Relaxed crystal structures

Mo5Ge3 (I4/mcm), relaxed in r2SCAN:
{"group": "I4/mcm", "cell": {"a": 9.848, "c": 4.958}, "sites": [["Mo", "4b", 0, 0.5, 0.25], ["Mo", "16k", 0.0775, 0.2299, 0], ["Ge", "4a", 0, 0, 0.25], ["Ge", "8h", 0.1678, 0.6678, 0]]}

Mo5Ge3 (I4/mcm), relaxed in PBE:
{"group": "I4/mcm", "cell": {"a": 9.896, "c": 4.989}, "sites": [["Mo", "4b", 0, 0.5, 0.25], ["Mo", "16k", 0.0771, 0.2301, 0], ["Ge", "4a", 0, 0, 0.25], ["Ge", "8h", 0.168, 0.668, 0]]}

Ru3Al2Ge3 (P-1), relaxed in r2SCAN:
{"group": "P-1", "cell": {"a": 4.9, "b": 6.73, "c": 7.978, "alpha": 102.88, "beta": 106.05, "gamma": 100.43}, "sites": [["Ru", "2i", 0.1395, 0.3235, 0.0542], ["Ru", "2i", 0.0364, 0.2922, 0.4241], ["Ru", "2i", 0.3603, 0.0205, 0.23], ["Al", "2i", 0.4151, 0.6716, 0.0561], ["Al", "2i", 0.0489, 0.6421, 0.2656], ["Ge", "2i", 0.2712, 0.0346, 0.5289], ["Ge", "2i", 0.8108, 0.0249, 0.1153], ["Ge", "2i", 0.545, 0.4148, 0.3461]]}

Sc2HfNi2Ge3 (Cmcm), relaxed in r2SCAN:
{"group": "Cmcm", "cell": {"a": 3.992, "b": 9.759, "c": 13.306}, "sites": [["Sc", "8f", 0, 0.421, 0.1109], ["Hf", "4c", 0, 0.1456, 0.25], ["Ni", "8f", 0, 0.7089, 0.1044], ["Ge", "8f", 0, 0.123, 0.0401], ["Ge", "4c", 0, 0.8544, 0.25]]}

Y3Pt2Ge2Sb (Cmcm), relaxed in r2SCAN:
{"group": "Cmcm", "cell": {"a": 4.417, "b": 10.624, "c": 14.712}, "sites": [["Y", "8f", 0, 0.3945, 0.0981], ["Y", "4c", 0, 0.1223, 0.25], ["Pt", "8f", 0, 0.6742, 0.1041], ["Ge", "8f", 0, 0.1113, 0.0379], ["Sb", "4c", 0, 0.836, 0.25]]}

MoCo2Al2Ge3 (P-1), relaxed in r2SCAN:
{"group": "P-1", "cell": {"a": 4.916, "b": 6.507, "c": 7.788, "alpha": 101.37, "beta": 106.28, "gamma": 100.64}, "sites": [["Co", "2i", 0.1392, 0.3264, 0.0535], ["Mo", "2i", 0.0247, 0.3038, 0.4037], ["Co", "2i", 0.3462, 0.0087, 0.2192], ["Al", "2i", 0.3791, 0.6649, 0.0082], ["Al", "2i", 0.0857, 0.6621, 0.2623], ["Ge", "2i", 0.2831, 0.0445, 0.5383], ["Ge", "2i", 0.8147, 0.0046, 0.1099], ["Ge", "2i", 0.5247, 0.4116, 0.3362]]}

MoRh2Al2Ge3 (P-1), relaxed in r2SCAN:
{"group": "P-1", "cell": {"a": 5.006, "b": 6.781, "c": 8.036, "alpha": 102.13, "beta": 106.05, "gamma": 101.23}, "sites": [["Rh", "2i", 0.1452, 0.3228, 0.0513], ["Mo", "2i", 0.0284, 0.2977, 0.4114], ["Rh", "2i", 0.3545, 0.0004, 0.2212], ["Al", "2i", 0.3919, 0.6651, 0.0286], ["Al", "2i", 0.0646, 0.6503, 0.2659], ["Ge", "2i", 0.2662, 0.0338, 0.5251], ["Ge", "2i", 0.8082, 0.0147, 0.1158], ["Ge", "2i", 0.5355, 0.4113, 0.3478]]}

ReCo2Al3Ge2 (P-1), relaxed in r2SCAN:
{"group": "P-1", "cell": {"a": 4.856, "b": 6.477, "c": 7.665, "alpha": 100.95, "beta": 105.36, "gamma": 100.29}, "sites": [["Co", "2i", 0.1385, 0.3284, 0.0602], ["Re", "2i", 0.0434, 0.3053, 0.415], ["Co", "2i", 0.34, 0.0085, 0.2226], ["Al", "2i", 0.3912, 0.6692, 0.0267], ["Al", "2i", 0.0551, 0.6597, 0.258], ["Ge", "2i", 0.2805, 0.038, 0.5447], ["Al", "2i", 0.8125, 0.0121, 0.1104], ["Ge", "2i", 0.5307, 0.4061, 0.3363]]}

CoRu2Al3Ge2 (P-1), relaxed in r2SCAN:
{"group": "P-1", "cell": {"a": 4.866, "b": 6.617, "c": 7.777, "alpha": 101.5, "beta": 106.29, "gamma": 99.97}, "sites": [["Ru", "2i", 0.1294, 0.3156, 0.0457], ["Ru", "2i", 0.0379, 0.2884, 0.4138], ["Co", "2i", 0.3543, 0.017, 0.2276], ["Al", "2i", 0.4208, 0.6717, 0.0666], ["Al", "2i", 0.0436, 0.6289, 0.2733], ["Ge", "2i", 0.2786, 0.0334, 0.5339], ["Ge", "2i", 0.8044, 0.0239, 0.1119], ["Al", "2i", 0.5418, 0.4071, 0.3461]]}

CoRu2Ga3Ge2 (P-1), relaxed in r2SCAN:
{"group": "P-1", "cell": {"a": 4.865, "b": 6.728, "c": 7.792, "alpha": 102.63, "beta": 106.68, "gamma": 98.94}, "sites": [["Ru", "2i", 0.1272, 0.3136, 0.0414], ["Ru", "2i", 0.0331, 0.2829, 0.4153], ["Co", "2i", 0.3636, 0.0286, 0.228], ["Ga", "2i", 0.4304, 0.6757, 0.0884], ["Ga", "2i", 0.0093, 0.6077, 0.2677], ["Ge", "2i", 0.2725, 0.0232, 0.5269], ["Ge", "2i", 0.8059, 0.0271, 0.1087], ["Ga", "2i", 0.5365, 0.4041, 0.3499]]}

CoRu2Ga3Ge2 (P-1), relaxed in PBE:
{"group": "P-1", "cell": {"a": 4.923, "b": 6.771, "c": 7.864, "alpha": 102.51, "beta": 106.58, "gamma": 98.9}, "sites": [["Ru", "2i", 0.1284, 0.314, 0.0423], ["Ru", "2i", 0.0344, 0.2844, 0.4156], ["Co", "2i", 0.3597, 0.0268, 0.2274], ["Ga", "2i", 0.428, 0.6756, 0.0841], ["Ga", "2i", 0.0142, 0.6131, 0.269], ["Ge", "2i", 0.2753, 0.0281, 0.5311], ["Ge", "2i", 0.808, 0.0279, 0.1105], ["Ga", "2i", 0.5381, 0.4034, 0.349]]}
